Relaxed structures from a DFT study of interstitial H near the interface of amorphous HfO2 on amorphous InGaZnO4

They can include metastable forms and reference structures, such as a clean host or a free molecule. Learned potentials proposed many of the starting structures, and made any amorphous part.

A periodic cell (Ga20HHf40In20O160Zn20, net moment 1 μB), relaxed in HSE06:
261
Lattice="11 0 0 0 11 0 0 0 26.3517" pbc="T T T"
O 7.896 1.157 0.08
O 6.049 8.476 0.101
In 1.699 9.356 0.23
O 4.367 5.78 0.389
O 5.155 0.148 0.475
O 3.429 8.342 0.637
Ga 0.832 4.357 0.688
O 10.354 5.614 0.812
Zn 5.189 2.084 0.892
In 9.633 2.119 0.917
O 0.179 7.965 1.122
O 7.736 9.836 1.452
O 7.192 5.46 1.597
Zn 6.936 7.522 1.572
In 4.808 9.62 1.808
O 1.817 5.405 1.936
In 9.713 9.459 1.867
O 0.739 10.295 1.863
Zn 7.279 0.638 2.022
In 1.871 1.058 1.955
O 0.676 2.83 1.954
O 3.572 2.264 2.079
In 3.626 6.658 2.129
Ga 9.004 5.563 2.177
O 8.73 7.463 2.311
O 6.357 2.406 2.494
Ga 0.667 6.801 2.496
O 9.213 3.734 2.579
Zn 6.121 4.301 2.712
O 9.145 1.035 2.773
O 5.322 7.802 2.77
Zn 2.94 3.885 2.859
O 3.251 10.575 2.878
O 2.018 7.885 3.068
O 5.934 10.84 3.303
O 4.504 5.019 3.363
Zn 4.565 1.229 3.461
O 10.452 5.954 3.608
Ga 1.715 9.669 3.58
Zn 8.147 2.548 3.748
In 0.053 3.847 3.792
O 10.11 9.311 3.939
O 1.127 0.532 4.097
O 1.946 4.024 4.532
O 7.61 6 4.505
In 8.998 7.621 4.543
In 10.084 0.346 4.633
In 5.678 7.132 4.728
Ga 6.696 10.342 4.885
O 4.161 2.561 5.015
O 3.584 6.753 4.992
O 7.031 3.23 5.125
O 7.137 8.612 5.058
O 10.224 2.605 5.224
O 8.077 0.5 5.416
H 3.345 2.179 5.395
O 1.932 9.311 5.444
In 3.645 4.744 5.543
Ga 7.293 4.844 5.892
O 5.451 0.111 6.014
Zn 5.714 2.11 6.03
In 1.841 0.446 6.167
Ga 2.916 7.936 6.177
O 5.623 5.552 6.292
O 9.841 7.461 6.477
O 10.844 10.695 6.555
O 4.672 8.393 6.721
Zn 0.296 8.739 6.801
Ga 10.646 3.019 6.971
Ga 7.916 0.965 7.205
O 0.056 4.738 7.435
O 8.302 4.884 7.439
Ga 4.768 10.105 7.386
O 1.744 7.387 7.458
O 3.258 4.441 7.58
Ga 9.743 6.057 7.612
O 0.91 1.854 7.74
Zn 5.514 6.918 7.719
O 6.522 2.081 7.751
O 3.029 10.57 7.751
O 9.219 2.182 7.851
Zn 1.73 5.554 8.108
O 8.506 10.587 8.238
In 10.444 0.369 8.575
O 7.144 7.237 8.696
O 0.548 9.492 8.889
O 5.774 10.364 8.859
In 7.761 3.437 8.953
Zn 2.061 2.197 9.192
Ga 4.183 4.473 9.255
O 4.474 6.375 9.255
In 7.505 9.145 9.264
Ga 2.338 9.897 9.33
Zn 5.504 1.272 9.427
O 10.209 6.618 9.362
O 3.953 2.611 9.555
O 6.084 4.442 9.986
O 2.382 5.324 10.137
Ga 10.85 8.271 10.096
O 3.627 8.83 10.062
O 2.141 0.392 10.326
O 7.132 1.925 10.32
O 10.063 0.934 10.515
In 6.299 6.554 10.545
O 8.948 3.926 10.646
Ga 3.135 7.057 10.553
O 9.234 8.979 10.625
Ga 9.596 5.638 10.817
O 1.38 2.677 10.985
O 1.37 7.858 11.069
O 6.446 8.736 11.079
Ga 4.863 9.732 11.188
O 5.023 0.547 11.263
In 8.263 0.611 11.387
Zn 0.654 0.599 11.611
In 3.41 1.777 11.575
O 8.143 6.397 11.627
Zn 6.777 3.327 11.71
Ga 1.71 4.335 11.659
O 10.985 5.127 11.906
O 4.535 6.676 11.865
O 3.517 3.848 12.149
In 9.84 3.171 12.465
In 8.578 8.415 12.558
O 0.281 9.917 12.582
O 7.927 2.125 12.913
Ga 4.461 5.176 12.888
O 4.224 9.335 12.865
Ga 1.045 8.29 12.957
O 8.038 10.462 13.041
O 6.186 4.494 13.154
O 2.673 0.986 13.339
O 10.799 1.554 13.251
O 10.384 7.434 13.326
O 2.005 6.678 13.446
O 1.223 3.905 13.599
Zn 5.551 8.229 13.574
Zn 7.763 5.754 13.698
O 7.249 7.596 13.861
O 9.403 4.562 13.985
Zn 10.311 10.698 13.983
Hf 0.231 5.688 14.113
Zn 3.257 10.294 14.185
Hf 1.468 2.111 14.47
Hf 7.443 0.946 14.645
O 4.263 5.503 14.708
O 1.839 8.83 14.748
O 5.68 2.244 15.095
Hf 2.985 7.121 15.265
Hf 5.67 4.222 15.405
O 4.719 8.18 15.376
O 8.994 10.872 15.396
O 0.699 0.299 15.522
O 8.474 2.342 15.716
O 7.354 5.166 15.653
O 6.099 10.814 15.731
O 2.917 2.61 15.849
O 1.657 5.645 15.822
O 0.152 2.781 15.944
O 10.211 5.996 15.892
O 3.361 10.717 16.081
Hf 9.187 4.262 16.187
Hf 4.538 1.246 16.535
Hf 10.037 1.155 16.57
Hf 1.318 9.718 16.723
Hf 5.852 9.035 16.802
O 7.522 8.032 16.939
O 2.404 7.841 17.136
O 10.807 8.247 17.124
O 5.4 4.302 17.342
Hf 0.598 6.398 17.427
Hf 1.777 3.347 17.471
O 10.888 4.333 17.646
O 10.492 10.594 17.81
O 5.111 7.418 17.945
O 5.868 1.481 18.039
O 8.315 4.619 17.952
Hf 9.051 8.752 18.131
Hf 6.756 6.108 18.162
O 9.349 1.968 18.286
O 3.485 2.278 18.257
O 2.252 10.254 18.361
O 2.108 5.144 18.542
O 5.103 9.941 18.519
O 7.961 10.393 18.552
O 1.048 1.978 18.651
Hf 3.553 8.507 19.012
Hf 5.225 3.22 19.15
O 8.137 7.188 19.202
Hf 9.838 3.762 19.292
O 10.602 6.143 19.308
Hf 9.688 0.403 19.633
Hf 6.325 0.265 19.739
Hf 2.572 0.847 19.676
O 5.853 5.293 19.707
O 1.683 7.776 19.687
O 9.994 8.98 19.959
O 6.85 2.52 20.165
O 4.572 1.289 20.365
Hf 1.385 5.768 20.356
O 8.652 4.776 20.52
O 0.539 0.175 20.607
O 3.012 9.935 20.608
O 9.734 2.184 20.723
O 0.425 4.039 20.714
O 4.269 7.608 20.654
O 4.173 3.841 20.782
O 8.118 0.182 20.908
Hf 9.271 6.686 20.899
Hf 0.816 9.13 21.014
O 2.286 2.003 21.374
O 6.001 9.937 21.428
Hf 4.672 5.735 21.58
Hf 7.525 3.58 21.723
O 0.17 7.043 21.729
O 7.936 7.849 21.849
Hf 0.395 2.233 21.857
O 2.55 5.943 21.965
Hf 4.199 9.247 22.237
Hf 4.133 2.349 22.312
O 6.511 5.239 22.275
Hf 7.912 9.794 22.375
O 2.085 8.709 22.586
O 10.07 9.574 22.563
O 4.059 0.254 22.831
O 8.951 5.644 22.829
O 6.173 2.456 22.877
O 5.089 7.419 23.065
O 8.75 2.882 23.178
O 4.147 4.306 23.195
Hf 1.544 6.983 23.42
O 0.615 0.828 23.451
O 0.429 3.396 23.502
Hf 7.252 6.759 23.531
O 8.516 0.136 24.023
O 7.228 8.802 24.087
O 3.26 2.132 24.293
Hf 9.718 4.417 24.277
Hf 10.412 10.418 24.357
Hf 7.35 2.017 24.535
O 0.104 6.031 24.547
O 3.974 9.298 24.47
O 6.127 0.361 24.6
O 2.967 6.38 24.672
Hf 4.125 0.26 24.86
O 5.886 5.908 24.853
O 0.638 8.642 24.879
Hf 1.212 2.069 24.996
Hf 3.971 4.41 25.153
O 8.487 6.426 25.212
Hf 4.591 7.473 25.284
O 8.212 3.678 25.463
O 5.557 3.164 25.712
Hf 10.168 7.277 25.816
O 9.319 9.242 25.83
Hf 7.311 10.052 25.759
O 10.806 0.794 25.922
O 10.715 3.332 25.894
O 2.225 3.738 25.972
O 2.375 0.393 26.104
Zn 6.869 4.872 26.148

A periodic cell (Ga20HHf40In20O160Zn20, charge -1), relaxed in HSE06:
261
Lattice="11 0 0 0 11 0 0 0 26.3517" pbc="T T T"
O 7.968 1.046 0.047
O 6.074 8.385 0.104
In 1.776 9.311 0.2
O 4.406 5.688 0.322
O 5.171 0.104 0.497
O 3.472 8.246 0.649
Ga 0.887 4.229 0.716
In 9.673 2.025 0.94
O 10.445 5.537 0.862
Zn 5.223 2.018 1.123
O 0.355 7.889 1.099
O 7.662 9.767 1.503
Zn 7.021 7.487 1.597
O 7.213 5.408 1.687
In 9.736 9.529 1.845
In 4.867 9.56 1.813
O 0.725 2.683 1.915
O 0.82 10.214 1.857
In 1.954 0.96 2.02
O 1.88 5.223 1.986
Zn 7.321 0.612 2.054
In 3.695 6.54 2.051
Ga 9.03 5.452 2.177
O 8.877 7.421 2.187
O 3.698 2.058 2.449
O 6.685 2.431 2.381
Ga 0.711 6.65 2.412
O 9.36 0.69 2.588
O 9.281 3.599 2.595
O 5.341 7.756 2.804
O 3.207 10.295 2.914
Zn 6.226 4.225 3.022
Zn 3.122 3.784 3.093
O 2.073 7.613 3.218
O 4.54 5.086 3.349
O 5.891 10.83 3.366
O 10.492 5.872 3.588
Ga 1.582 9.453 3.598
In 0.139 3.767 3.732
Zn 4.226 0.723 3.906
Zn 8.189 2.518 3.937
O 10.432 9.219 3.881
O 1.251 0.565 4.15
O 7.725 6.008 4.513
In 9.225 7.534 4.467
In 10.215 0.344 4.569
O 1.954 3.796 4.625
H 2.538 6.688 4.583
In 5.881 7.268 4.716
O 7.447 8.66 4.748
Ga 6.963 10.382 4.757
O 6.794 3.405 4.977
O 8.222 0.752 5.135
O 10.165 2.651 5.158
O 3.023 6.486 5.415
O 1.836 9.244 5.467
O 3.977 0.821 5.824
In 3.567 4.446 5.89
Ga 7.186 4.921 5.901
Zn 5.189 2.517 6.133
In 1.889 0.456 6.182
O 5.624 5.89 6.244
Ga 2.846 8.044 6.42
O 6.323 10.772 6.395
O 9.879 7.485 6.478
O 4.648 8.523 6.495
O 10.827 10.765 6.531
Ga 10.589 3.08 6.902
Zn 0.231 8.836 6.896
Ga 7.692 0.956 7.032
Ga 4.7 10.363 7.156
O 10.96 4.79 7.474
O 8.189 4.953 7.451
O 0.943 1.934 7.593
O 6.429 2.223 7.624
Ga 9.641 6.107 7.627
O 9.15 2.223 7.736
Zn 5.434 7.133 7.73
O 2.894 10.378 7.704
O 1.725 7.599 7.788
O 2.896 4.427 7.95
O 8.423 10.736 8.229
Zn 1.543 5.757 8.303
In 10.351 0.52 8.525
O 7.093 7.39 8.67
Zn 2.063 2.731 8.939
In 7.715 3.428 8.896
O 0.392 9.634 8.919
O 5.488 10.435 8.862
In 7.328 9.331 9.194
O 4.442 6.456 9.257
Ga 2.237 9.893 9.344
Zn 5.446 1.328 9.396
Ga 4.143 4.566 9.429
O 10.151 6.694 9.37
O 3.969 2.663 9.55
O 6.042 4.519 10.058
Ga 10.719 8.397 10.113
O 3.551 8.871 10.115
O 7.091 1.947 10.264
O 2.353 5.483 10.308
O 2.09 0.349 10.394
O 9.995 1.068 10.5
In 6.284 6.655 10.516
O 8.878 3.985 10.598
Ga 3.092 7.165 10.649
O 9.097 9.104 10.625
O 1.384 2.81 10.802
Ga 9.544 5.684 10.811
O 6.369 8.834 11.049
O 1.246 7.971 11.076
Ga 4.786 9.845 11.159
O 5.009 0.643 11.315
In 8.201 0.618 11.348
In 3.296 1.786 11.455
Zn 0.57 0.595 11.552
O 8.104 6.466 11.622
Zn 6.709 3.354 11.677
Ga 1.678 4.375 11.7
O 10.904 5.131 11.917
O 4.548 6.733 11.916
O 3.518 3.869 12.11
In 9.753 3.195 12.412
In 8.511 8.48 12.556
O 0.135 9.945 12.573
O 4.155 9.386 12.84
O 7.871 2.156 12.878
Ga 4.455 5.183 12.876
Ga 0.953 8.34 12.956
O 7.955 10.52 13.04
O 10.783 1.615 13.202
O 6.174 4.51 13.187
O 2.624 1.047 13.306
O 10.309 7.458 13.345
O 1.94 6.72 13.416
Zn 5.465 8.221 13.489
O 1.223 3.949 13.585
Zn 7.724 5.803 13.708
O 7.183 7.64 13.851
O 9.351 4.578 13.985
Zn 10.261 10.776 13.982
Hf 0.17 5.719 14.098
Zn 3.211 10.358 14.15
Hf 1.435 2.145 14.449
Hf 7.387 0.967 14.619
O 4.213 5.505 14.701
O 1.785 8.867 14.73
O 5.641 2.258 15.098
Hf 2.94 7.146 15.225
O 4.682 8.184 15.34
Hf 5.638 4.241 15.396
O 8.94 10.895 15.387
O 0.658 0.323 15.507
O 8.43 2.358 15.704
O 7.312 5.207 15.691
O 6.063 10.826 15.731
O 1.616 5.677 15.793
O 2.878 2.615 15.855
O 0.1 2.792 15.929
O 10.176 6.005 15.899
O 3.319 10.741 16.06
Hf 9.161 4.266 16.178
Hf 4.517 1.25 16.538
Hf 9.994 1.163 16.559
Hf 1.3 9.737 16.71
Hf 5.826 9.02 16.764
O 7.505 8.034 16.932
O 2.385 7.852 17.114
O 10.793 8.25 17.122
O 5.377 4.279 17.34
Hf 0.588 6.401 17.418
Hf 1.759 3.336 17.477
O 10.879 4.331 17.64
O 10.484 10.6 17.791
O 5.096 7.404 17.92
O 5.861 1.465 18.045
O 8.303 4.596 17.955
Hf 6.749 6.094 18.133
Hf 9.039 8.741 18.127
O 9.329 1.953 18.293
O 3.475 2.264 18.266
O 2.251 10.248 18.356
O 2.103 5.138 18.526
O 5.101 9.92 18.503
O 7.962 10.388 18.554
O 1.031 1.975 18.665
Hf 3.549 8.492 19.008
Hf 5.235 3.203 19.149
O 8.138 7.166 19.189
Hf 9.837 3.736 19.283
O 10.599 6.132 19.305
Hf 9.693 0.381 19.635
Hf 6.328 0.238 19.739
Hf 2.565 0.827 19.682
O 5.844 5.286 19.688
O 1.68 7.76 19.684
O 9.997 8.989 19.942
O 6.846 2.492 20.19
O 4.571 1.253 20.37
Hf 1.388 5.754 20.35
O 8.642 4.735 20.509
O 0.546 0.155 20.602
O 3.016 9.913 20.611
O 9.729 2.167 20.735
O 0.424 4.024 20.709
O 4.274 7.587 20.651
O 4.184 3.811 20.778
O 8.126 0.146 20.916
Hf 9.269 6.631 20.889
Hf 0.806 9.109 21.027
O 2.29 1.982 21.386
O 6.014 9.894 21.433
Hf 4.694 5.704 21.572
O 0.169 7.004 21.726
Hf 7.562 3.528 21.755
Hf 0.396 2.227 21.869
O 7.956 7.794 21.856
O 2.561 5.907 21.956
Hf 4.202 9.213 22.245
Hf 4.154 2.305 22.304
O 6.532 5.195 22.263
Hf 7.926 9.741 22.375
O 10.104 9.524 22.543
O 2.096 8.666 22.587
O 4.083 0.212 22.842
O 8.967 5.561 22.823
O 6.198 2.413 22.908
O 5.109 7.378 23.074
O 8.785 2.826 23.221
O 4.175 4.259 23.184
O 0.626 0.783 23.433
Hf 1.55 6.935 23.424
O 0.445 3.365 23.52
Hf 7.302 6.687 23.558
O 8.546 0.07 24.003
O 7.295 8.732 24.108
O 3.282 2.092 24.28
Hf 9.706 4.396 24.339
Hf 10.435 10.369 24.352
O 3.992 9.263 24.497
O 6.163 0.285 24.607
Hf 7.391 1.948 24.561
O 0.125 5.995 24.576
O 2.979 6.332 24.659
Hf 4.168 0.235 24.881
O 5.955 5.838 24.858
O 0.647 8.603 24.873
Hf 1.221 2.009 24.991
Hf 3.987 4.301 25.142
O 8.569 6.344 25.214
Hf 4.627 7.396 25.257
O 8.164 3.645 25.48
O 5.501 3.057 25.824
Hf 7.324 9.988 25.787
O 10.855 0.714 25.896
O 10.713 3.263 25.904
Hf 10.215 7.239 25.876
O 9.357 9.213 25.908
O 2.251 3.644 25.972
O 2.432 0.365 26.132
Zn 6.765 4.744 26.28

A periodic cell (Ga20HHf40In20O160Zn20, net moment 1 μB), relaxed in HSE06:
261
Lattice="11 0 0 0 11 0 0 0 26.3517" pbc="T T T"
O 7.86 1.011 0.064
O 6.034 8.364 0.116
In 1.737 9.283 0.217
O 4.453 5.603 0.351
O 5.152 0.058 0.473
O 3.431 8.202 0.648
Ga 0.868 4.29 0.715
In 9.506 2.128 0.883
O 10.391 5.562 0.9
Zn 5.21 1.995 1.02
O 0.275 7.909 1.132
O 7.629 9.739 1.525
Zn 6.989 7.508 1.617
O 7.168 5.418 1.714
In 4.804 9.536 1.806
O 0.751 10.239 1.836
In 1.861 0.996 1.924
O 1.88 5.348 1.931
In 9.697 9.548 1.855
O 0.776 2.825 2.002
In 3.7 6.502 2.021
Zn 7.253 0.571 2.056
O 3.628 2.108 2.223
Ga 8.99 5.483 2.226
O 8.81 7.436 2.296
O 6.598 2.414 2.37
Ga 0.669 6.7 2.461
O 9.26 0.804 2.619
O 9.212 3.628 2.638
O 5.296 7.719 2.8
O 3.166 10.368 2.848
Zn 2.932 3.741 2.918
Zn 6.16 4.212 2.959
O 2.011 7.722 3.232
O 5.821 10.829 3.375
O 4.449 4.954 3.463
O 10.464 5.893 3.629
Ga 1.555 9.578 3.604
Zn 4.185 0.871 3.736
In 0.07 3.805 3.795
Zn 8.094 2.457 3.856
O 10.361 9.271 3.913
O 1.196 0.57 4.093
H 2.73 7.161 4.302
O 7.654 6.021 4.542
In 9.133 7.591 4.509
In 10.164 0.374 4.59
O 1.958 4.016 4.577
In 5.792 7.247 4.744
Ga 6.827 10.407 4.826
O 7.31 8.686 4.94
O 6.7 3.333 5.009
O 3.386 6.868 5.069
O 8.141 0.72 5.208
O 10.195 2.615 5.21
O 3.691 1.654 5.419
O 1.976 9.385 5.474
In 3.597 4.773 5.577
Ga 7.205 4.857 5.888
In 1.964 0.596 6.109
Zn 5.374 2.185 6.077
O 5.559 5.718 6.228
O 5.958 0.098 6.31
Ga 2.951 8.117 6.377
O 9.904 7.494 6.467
O 10.903 10.764 6.504
O 4.763 8.471 6.684
Zn 0.306 8.821 6.809
Ga 10.617 3.049 6.954
Ga 7.713 0.994 7.084
O 0.029 4.768 7.444
O 8.255 4.921 7.404
Ga 4.875 10.161 7.461
O 0.974 1.916 7.623
O 3.256 4.539 7.603
Ga 9.711 6.092 7.601
O 1.783 7.487 7.598
O 6.441 2.256 7.697
O 3.092 10.594 7.676
O 9.161 2.187 7.775
Zn 5.542 6.964 7.754
O 8.421 10.603 8.065
Zn 1.692 5.608 8.152
In 10.348 0.407 8.461
O 7.166 7.298 8.709
In 7.76 3.47 8.934
O 0.531 9.566 8.864
O 5.721 10.415 9.034
Zn 2.003 2.263 9.183
Ga 4.168 4.539 9.295
O 4.482 6.449 9.271
O 10.207 6.66 9.346
In 7.531 9.212 9.283
Ga 2.33 9.973 9.277
Zn 5.474 1.389 9.458
O 3.91 2.678 9.561
O 6.066 4.493 10.022
O 3.603 8.903 10.039
Ga 10.859 8.323 10.072
O 2.388 5.383 10.153
O 2.134 0.463 10.279
O 7.14 1.968 10.291
O 10.048 0.929 10.426
O 8.957 3.964 10.628
In 6.301 6.608 10.567
Ga 3.125 7.135 10.561
O 9.239 9.02 10.613
Ga 9.588 5.683 10.804
O 1.336 2.741 10.972
O 1.355 7.895 11.072
O 6.449 8.778 11.096
Ga 4.878 9.832 11.131
O 5.019 0.655 11.312
In 8.273 0.67 11.38
Zn 0.618 0.615 11.558
In 3.367 1.831 11.582
O 8.144 6.436 11.633
Zn 6.759 3.368 11.707
Ga 1.683 4.392 11.67
O 10.965 5.19 11.917
O 4.521 6.728 11.888
O 3.474 3.897 12.175
In 9.827 3.23 12.476
In 8.557 8.447 12.552
O 0.276 9.953 12.573
O 4.211 9.407 12.81
O 7.904 2.167 12.907
Ga 4.444 5.215 12.896
Ga 1.023 8.32 12.96
O 8.065 10.506 13.031
O 10.757 1.569 13.211
O 6.169 4.53 13.172
O 2.621 1.014 13.331
O 1.981 6.695 13.448
O 10.362 7.481 13.361
Zn 5.507 8.258 13.511
O 1.153 3.918 13.608
Zn 7.737 5.802 13.737
O 7.212 7.639 13.854
O 9.365 4.601 14.002
Zn 10.258 10.724 13.955
Hf 0.2 5.725 14.132
Zn 3.239 10.319 14.158
Hf 1.411 2.117 14.47
Hf 7.411 0.961 14.64
O 4.237 5.507 14.724
O 1.824 8.846 14.75
O 5.646 2.249 15.084
Hf 2.968 7.132 15.264
O 4.697 8.196 15.339
Hf 5.653 4.228 15.402
O 8.955 10.879 15.399
O 0.655 0.304 15.527
O 8.429 2.347 15.731
O 7.324 5.194 15.7
O 6.078 10.819 15.729
O 1.627 5.664 15.822
O 2.863 2.603 15.853
O 0.088 2.775 15.947
O 10.186 6.002 15.922
O 3.334 10.727 16.067
Hf 9.176 4.258 16.201
Hf 4.512 1.248 16.528
Hf 9.994 1.141 16.584
Hf 1.3 9.72 16.717
Hf 5.832 9.022 16.781
O 7.509 8.035 16.942
O 2.394 7.84 17.14
O 10.8 8.242 17.141
O 5.371 4.254 17.336
Hf 0.592 6.392 17.446
Hf 1.753 3.326 17.485
O 10.875 4.321 17.655
O 10.468 10.583 17.826
O 5.092 7.388 17.914
O 5.84 1.442 18.044
O 8.304 4.591 17.97
Hf 6.746 6.087 18.144
Hf 9.039 8.734 18.142
O 9.33 1.952 18.318
O 3.463 2.253 18.263
O 2.247 10.235 18.358
O 2.098 5.123 18.547
O 5.095 9.896 18.526
O 7.955 10.379 18.576
O 1.024 1.957 18.667
Hf 3.537 8.474 19.009
Hf 5.216 3.186 19.144
O 8.127 7.155 19.196
Hf 9.825 3.749 19.307
O 10.589 6.101 19.327
Hf 9.662 0.388 19.655
Hf 2.545 0.814 19.68
O 5.834 5.265 19.689
O 1.663 7.74 19.691
Hf 6.305 0.223 19.751
O 9.983 8.928 19.974
O 6.828 2.465 20.174
O 4.545 1.236 20.371
Hf 1.382 5.737 20.371
O 8.633 4.74 20.544
O 0.51 0.145 20.617
O 2.98 9.89 20.618
O 0.423 4.002 20.721
O 4.258 7.567 20.654
O 9.681 2.177 20.779
O 4.163 3.797 20.773
O 8.102 0.138 20.936
Hf 9.262 6.651 20.904
Hf 0.795 9.092 21.04
O 2.265 1.966 21.385
O 5.984 9.89 21.448
Hf 4.684 5.683 21.569
Hf 7.535 3.498 21.741
O 0.167 6.993 21.749
Hf 0.377 2.21 21.873
O 7.921 7.797 21.858
O 2.552 5.894 21.978
Hf 4.178 9.19 22.239
Hf 4.124 2.29 22.297
O 6.525 5.175 22.264
Hf 7.897 9.744 22.398
O 2.077 8.646 22.607
O 10.068 9.522 22.575
O 4.021 0.191 22.838
O 6.154 2.382 22.879
O 8.976 5.604 22.856
O 5.087 7.353 23.074
O 4.157 4.246 23.177
O 8.679 2.881 23.295
Hf 1.538 6.916 23.442
O 0.595 0.78 23.453
O 0.382 3.354 23.529
Hf 7.29 6.678 23.545
O 8.502 0.06 24.03
O 7.259 8.709 24.125
O 3.259 2.095 24.291
Hf 9.672 4.398 24.375
Hf 10.391 10.38 24.375
O 3.976 9.229 24.495
O 6.113 0.265 24.578
Hf 7.276 1.973 24.598
O 0.114 5.983 24.614
O 2.972 6.294 24.691
O 5.944 5.813 24.845
Hf 4.117 0.207 24.86
O 0.611 8.595 24.894
Hf 1.179 2.024 24.999
Hf 3.977 4.269 25.127
O 8.535 6.294 25.25
Hf 4.618 7.374 25.239
O 8.217 3.571 25.648
O 5.55 3.009 25.72
Hf 7.27 9.98 25.785
O 10.779 0.775 25.919
O 10.725 3.299 25.937
Hf 10.181 7.239 25.884
O 9.312 9.206 25.923
O 2.239 3.647 25.988
O 2.369 0.336 26.104
Zn 6.808 4.796 26.267
